Relaxed point defects in PaRhSi3 (I4mm)

Each is one defect in a periodic cell, named by the atoms that it adds and removes. Nearby atoms may have rearranged, and its site needn't be the most stable one. Unless it was free, the lattice is the bulk crystal's, which may come from another functional.

One interstitial H atom (HPa2Rh2Si6, net moment 0.7 μB), relaxed in r2SCAN with the lattice free:
11
Lattice="-0.0089 -0.063 9.7933 2.1132 -1.9759 -14.6781 4.2106 4.1518 -0.0312" pbc="T T T"
Rh 6.158 2.303 -11.358
Pa 4.012 0.162 -9.715
Si 6.159 2.153 -9.055
Si 1.946 -0.179 -7.39
H 1.946 -1.807 -6.926
Rh 4.065 0.191 -6.459
Pa 6.204 2.199 -4.824
Si 4.044 0.107 -4.137
Si 2.142 0.132 -2.621
Si 4.057 2.095 -2.618
Si 3.806 2.18 2.283
